Relaxed structures: LaRuSbO6

In LaRuSbO6, one Ru atom in 6 was replaced by Cr, Fe or Bi. All runs used one cell of 54 atoms, in which the atoms and the lattice relaxed.

LaRuSbO6 (P312), spin-polarized, relaxed in r2SCAN:
{"group": "P312", "cell": {"a": 5.274, "c": 5.18}, "sites": [["La", "1a", 0, 0, 0], ["O", "6l", 0.0008, 0.3717, 0.7121], ["Ru", "1f", "2/3", "1/3", 0.5], ["Sb", "1d", "1/3", "2/3", 0.5]]}

LaRuSbO6 (P312), spin-polarized, relaxed in r2SCAN+rVV10:
{"group": "P312", "cell": {"a": 5.264, "c": 5.148}, "sites": [["La", "1a", 0, 0, 0], ["O", "6l", 0.0007, 0.372, 0.7135], ["Ru", "1f", "2/3", "1/3", 0.5], ["Sb", "1d", "1/3", "2/3", 0.5]]}

LaRuSbO6 (P312), spin-polarized, relaxed in HSE12:
{"group": "P312", "cell": {"a": 5.239, "c": 5.176}, "sites": [["La", "1a", 0, 0, 0], ["O", "6l", 0.0012, 0.3719, 0.7099], ["Ru", "1f", "2/3", "1/3", 0.5], ["Sb", "1d", "1/3", "2/3", 0.5]]}

Cr substituting for Ru in LaRuSbO6 (P312), 1 in 6, spin-polarized, relaxed in r2SCAN:
{"group": "R32", "cell": {"a": 9.105, "c": 31.141}, "sites": [["Cr", "3b", 0, 0, 0.5], ["La", "18f", 0.0021, 0.672, 0.5822], ["O", "18f", 0.0847, 0.2087, 0.2022], ["O", "18f", 0.085, 0.209, 0.868], ["O", "18f", 0.0853, 0.2092, 0.3685], ["O", "18f", 0.0857, 0.209, 0.0353], ["O", "18f", 0.0866, 0.2101, 0.702], ["O", "18f", 0.0882, 0.2107, 0.5354], ["Ru", "3a", 0, 0, 0], ["Ru", "6c", 0, 0, 0.1669], ["Ru", "6c", 0, 0, 0.3329], ["Sb", "9d", 0, 0.3332, 0], ["Sb", "9e", 0, 0.3277, 0.5]]}

Cr substituting for Ru in LaRuSbO6 (P312), 1 in 6, spin-polarized, relaxed in PBEsol:
{"group": "R32", "cell": {"a": 9.094, "c": 30.862}, "sites": [["Cr", "3a", 0, 0, 0], ["La", "18f", 0.002, 0.6717, 0.0826], ["O", "18f", 0.0854, 0.2082, 0.3687], ["O", "18f", 0.0859, 0.2055, 0.0357], ["O", "18f", 0.0879, 0.2081, 0.702], ["O", "18f", 0.0901, 0.2087, 0.8683], ["O", "18f", 0.0906, 0.2091, 0.5352], ["O", "18f", 0.0911, 0.2099, 0.2021], ["Ru", "3b", 0, 0, 0.5], ["Ru", "6c", 0, 0, 0.1672], ["Ru", "6c", 0, 0, 0.3335], ["Sb", "9d", 0, 0.3277, 0], ["Sb", "9e", 0, 0.3332, 0.5]]}

Cr substituting for Ru in LaRuSbO6 (P312), 1 in 6, spin-polarized, relaxed in r2SCAN+rVV10:
{"group": "R32", "cell": {"a": 9.089, "c": 30.949}, "sites": [["Cr", "3a", 0, 0, 0], ["La", "18f", 0.0019, 0.6717, 0.0822], ["O", "18f", 0.0843, 0.2084, 0.7024], ["O", "18f", 0.0849, 0.2089, 0.3682], ["O", "18f", 0.085, 0.209, 0.8687], ["O", "18f", 0.0856, 0.2088, 0.5355], ["O", "18f", 0.0864, 0.21, 0.2023], ["O", "18f", 0.088, 0.2104, 0.0356], ["Ru", "3b", 0, 0, 0.5], ["Ru", "6c", 0, 0, 0.1671], ["Ru", "6c", 0, 0, 0.3331], ["Sb", "9d", 0, 0.3277, 0], ["Sb", "9e", 0, 0.3332, 0.5]]}

Cr substituting for Ru in LaRuSbO6 (P312), 1 in 6, spin-polarized, relaxed in HSE06:
{"group": "R32", "cell": {"a": 9.071, "c": 31.136}, "sites": [["Cr", "3a", 0, 0, 0], ["La", "18f", 0.0019, 0.6728, 0.0832], ["O", "18f", 0.0841, 0.2074, 0.7019], ["O", "18f", 0.0851, 0.2095, 0.8683], ["O", "18f", 0.0857, 0.2096, 0.5352], ["O", "18f", 0.0861, 0.2079, 0.3672], ["O", "18f", 0.0864, 0.2108, 0.2019], ["O", "18f", 0.0886, 0.2119, 0.0352], ["Ru", "3b", 0, 0, 0.5], ["Ru", "6c", 0, 0, 0.1672], ["Ru", "6c", 0, 0, 0.333], ["Sb", "9d", 0, 0.3278, 0], ["Sb", "9e", 0, 0.333, 0.5]]}

Cr substituting for Ru in LaRuSbO6 (P312), 1 in 6, spin-polarized, relaxed in HSE12:
{"group": "R32", "cell": {"a": 9.05, "c": 31.106}, "sites": [["Cr", "3b", 0, 0, 0.5], ["La", "18f", 0.0018, 0.6727, 0.5832], ["O", "18f", 0.0839, 0.2074, 0.2018], ["O", "18f", 0.085, 0.2097, 0.3682], ["O", "18f", 0.0857, 0.2099, 0.0351], ["O", "18f", 0.0861, 0.208, 0.8671], ["O", "18f", 0.0863, 0.211, 0.7019], ["O", "18f", 0.0883, 0.2121, 0.5352], ["Ru", "3a", 0, 0, 0], ["Ru", "6c", 0, 0, 0.167], ["Ru", "6c", 0, 0, 0.3328], ["Sb", "9d", 0, 0.333, 0], ["Sb", "9e", 0, 0.3279, 0.5]]}

Fe substituting for Ru in LaRuSbO6 (P312), 1 in 6, spin-polarized, relaxed in r2SCAN:
{"group": "R32", "cell": {"a": 9.117, "c": 31.126}, "sites": [["Fe", "3b", 0, 0, 0.5], ["La", "18f", 0.0011, 0.6732, 0.5823], ["O", "18f", 0.0842, 0.2125, 0.5364], ["O", "18f", 0.0849, 0.2086, 0.3682], ["O", "18f", 0.0853, 0.2083, 0.2017], ["O", "18f", 0.0861, 0.2104, 0.7023], ["O", "18f", 0.0865, 0.2092, 0.0352], ["O", "18f", 0.0879, 0.2098, 0.868], ["Ru", "3a", 0, 0, 0], ["Ru", "6c", 0, 0, 0.1665], ["Ru", "6c", 0, 0, 0.3325], ["Sb", "9d", 0, 0.3328, 0], ["Sb", "9e", 0, 0.3299, 0.5]]}

Fe substituting for Ru in LaRuSbO6 (P312), 1 in 6, spin-polarized, relaxed in PBEsol:
{"group": "R32", "cell": {"a": 9.11, "c": 30.869}, "sites": [["Fe", "3a", 0, 0, 0], ["La", "18f", 0.0009, 0.6741, 0.0824], ["O", "18f", 0.0827, 0.2112, 0.0372], ["O", "18f", 0.0878, 0.2072, 0.7016], ["O", "18f", 0.0891, 0.2076, 0.8678], ["O", "18f", 0.09, 0.2099, 0.2026], ["O", "18f", 0.0907, 0.2093, 0.3683], ["O", "18f", 0.0908, 0.209, 0.5351], ["Ru", "3b", 0, 0, 0.5], ["Ru", "6c", 0, 0, 0.1679], ["Ru", "6c", 0, 0, 0.3338], ["Sb", "9d", 0, 0.3303, 0], ["Sb", "9e", 0, 0.3326, 0.5]]}

Fe substituting for Ru in LaRuSbO6 (P312), 1 in 6, spin-polarized, relaxed in r2SCAN+rVV10:
{"group": "R32", "cell": {"a": 9.101, "c": 30.933}, "sites": [["Fe", "3a", 0, 0, 0], ["La", "18f", 0.0007, 0.6731, 0.0824], ["O", "18f", 0.0835, 0.212, 0.0366], ["O", "18f", 0.0846, 0.2083, 0.8683], ["O", "18f", 0.0851, 0.2079, 0.7019], ["O", "18f", 0.0858, 0.2104, 0.2027], ["O", "18f", 0.0865, 0.2092, 0.5354], ["O", "18f", 0.0878, 0.2099, 0.3683], ["Ru", "3b", 0, 0, 0.5], ["Ru", "6c", 0, 0, 0.1676], ["Ru", "6c", 0, 0, 0.3336], ["Sb", "9d", 0, 0.3299, 0], ["Sb", "9e", 0, 0.3327, 0.5]]}

Fe substituting for Ru in LaRuSbO6 (P312), 1 in 6, spin-polarized, relaxed in HSE06:
{"group": "R32", "cell": {"a": 9.083, "c": 31.128}, "sites": [["Fe", "3a", 0, 0, 0], ["La", "18f", 0.0013, 0.6735, 0.0833], ["O", "18f", 0.0842, 0.2071, 0.7016], ["O", "18f", 0.0848, 0.2091, 0.8681], ["O", "18f", 0.0855, 0.2139, 0.0361], ["O", "18f", 0.086, 0.2109, 0.2022], ["O", "18f", 0.0861, 0.2097, 0.5351], ["O", "18f", 0.0885, 0.2085, 0.3673], ["Ru", "3b", 0, 0, 0.5], ["Ru", "6c", 0, 0, 0.1674], ["Ru", "6c", 0, 0, 0.3332], ["Sb", "9d", 0, 0.3299, 0], ["Sb", "9e", 0, 0.3328, 0.5]]}

Fe substituting for Ru in LaRuSbO6 (P312), 1 in 6, spin-polarized, relaxed in HSE12:
{"group": "R32", "cell": {"a": 9.062, "c": 31.093}, "sites": [["Fe", "3b", 0, 0, 0.5], ["La", "18f", 0.0012, 0.6734, 0.5833], ["O", "18f", 0.084, 0.2071, 0.2015], ["O", "18f", 0.0848, 0.2094, 0.368], ["O", "18f", 0.0852, 0.214, 0.536], ["O", "18f", 0.086, 0.2111, 0.702], ["O", "18f", 0.0862, 0.2101, 0.035], ["O", "18f", 0.0884, 0.2086, 0.8671], ["Ru", "3a", 0, 0, 0], ["Ru", "6c", 0, 0, 0.1668], ["Ru", "6c", 0, 0, 0.3326], ["Sb", "9d", 0, 0.3328, 0], ["Sb", "9e", 0, 0.33, 0.5]]}

Bi substituting for Ru in LaRuSbO6 (P312), 1 in 6, spin-polarized, relaxed in r2SCAN:
{"group": "R32", "cell": {"a": 9.24, "c": 30.964}, "sites": [["Bi", "3b", 0, 0, 0.5], ["La", "18f", 0.0003, 0.666, 0.917], ["O", "18f", 0.0748, 0.2039, 0.2036], ["O", "18f", 0.0842, 0.2094, 0.7019], ["O", "18f", 0.085, 0.2089, 0.0351], ["O", "18f", 0.0854, 0.2086, 0.3682], ["O", "18f", 0.0884, 0.5149, 0.2056], ["O", "18f", 0.102, 0.208, 0.8662], ["Ru", "3a", 0, 0, 0], ["Ru", "6c", 0, 0, 0.1683], ["Ru", "6c", 0, 0, 0.3331], ["Sb", "9d", 0, 0.3332, 0], ["Sb", "9e", 0, 0.3455, 0.5]]}

Bi substituting for Ru in LaRuSbO6 (P312), 1 in 6, spin-polarized, relaxed in PBEsol:
{"group": "R32", "cell": {"a": 9.23, "c": 30.713}, "sites": [["Bi", "3a", 0, 0, 0], ["La", "18f", 0.0002, 0.6652, 0.5827], ["O", "18f", 0.0772, 0.2033, 0.7037], ["O", "18f", 0.0886, 0.2089, 0.2019], ["O", "18f", 0.0896, 0.5151, 0.7065], ["O", "18f", 0.0898, 0.2083, 0.5349], ["O", "18f", 0.0903, 0.2077, 0.8678], ["O", "18f", 0.1033, 0.8964, 0.3664], ["Ru", "3b", 0, 0, 0.5], ["Ru", "6c", 0, 0, 0.1672], ["Ru", "6c", 0, 0, 0.3318], ["Sb", "9d", 0, 0.3455, 0], ["Sb", "9e", 0, 0.3332, 0.5]]}

Bi substituting for Ru in LaRuSbO6 (P312), 1 in 6, spin-polarized, relaxed in r2SCAN+rVV10:
{"group": "R32", "cell": {"a": 9.224, "c": 30.757}, "sites": [["Bi", "3b", 0, 0, 0.5], ["La", "18f", 0.0007, 0.6655, 0.917], ["O", "18f", 0.0741, 0.2036, 0.204], ["O", "18f", 0.0838, 0.2092, 0.7021], ["O", "18f", 0.085, 0.2088, 0.0353], ["O", "18f", 0.0851, 0.2084, 0.3684], ["O", "18f", 0.0884, 0.5147, 0.2058], ["O", "18f", 0.1022, 0.2079, 0.8663], ["Ru", "3a", 0, 0, 0], ["Ru", "6c", 0, 0, 0.1684], ["Ru", "6c", 0, 0, 0.333], ["Sb", "9d", 0, 0.3331, 0], ["Sb", "9e", 0, 0.3457, 0.5]]}

Bi substituting for Ru in LaRuSbO6 (P312), 1 in 6, spin-polarized, relaxed in HSE06:
{"group": "R32", "cell": {"a": 9.203, "c": 30.986}, "sites": [["Bi", "3a", 0, 0, 0], ["La", "18f", 0.0004, 0.6662, 0.751], ["O", "18f", 0.0747, 0.2029, 0.7032], ["O", "18f", 0.0844, 0.21, 0.2016], ["O", "18f", 0.0846, 0.2093, 0.5349], ["O", "18f", 0.0852, 0.209, 0.8681], ["O", "18f", 0.0881, 0.5148, 0.7053], ["O", "18f", 0.1019, 0.2072, 0.3658], ["Ru", "3b", 0, 0, 0.5], ["Ru", "6c", 0, 0, 0.1669], ["Ru", "6c", 0, 0, 0.3317], ["Sb", "9d", 0, 0.3454, 0], ["Sb", "9e", 0, 0.3334, 0.5]]}

Bi substituting for Ru in LaRuSbO6 (P312), 1 in 6, spin-polarized, relaxed in HSE12:
{"group": "R32", "cell": {"a": 9.181, "c": 30.949}, "sites": [["Bi", "3a", 0, 0, 0], ["La", "18f", 0.0003, 0.6675, 0.0843], ["O", "18f", 0.0746, 0.2029, 0.7031], ["O", "18f", 0.0844, 0.2103, 0.2015], ["O", "18f", 0.0847, 0.2096, 0.5348], ["O", "18f", 0.0852, 0.2092, 0.8679], ["O", "18f", 0.0881, 0.5143, 0.7053], ["O", "18f", 0.1019, 0.2073, 0.3656], ["Ru", "3b", 0, 0, 0.5], ["Ru", "6c", 0, 0, 0.1669], ["Ru", "6c", 0, 0, 0.3317], ["Sb", "9d", 0, 0.3456, 0], ["Sb", "9e", 0, 0.3334, 0.5]]}
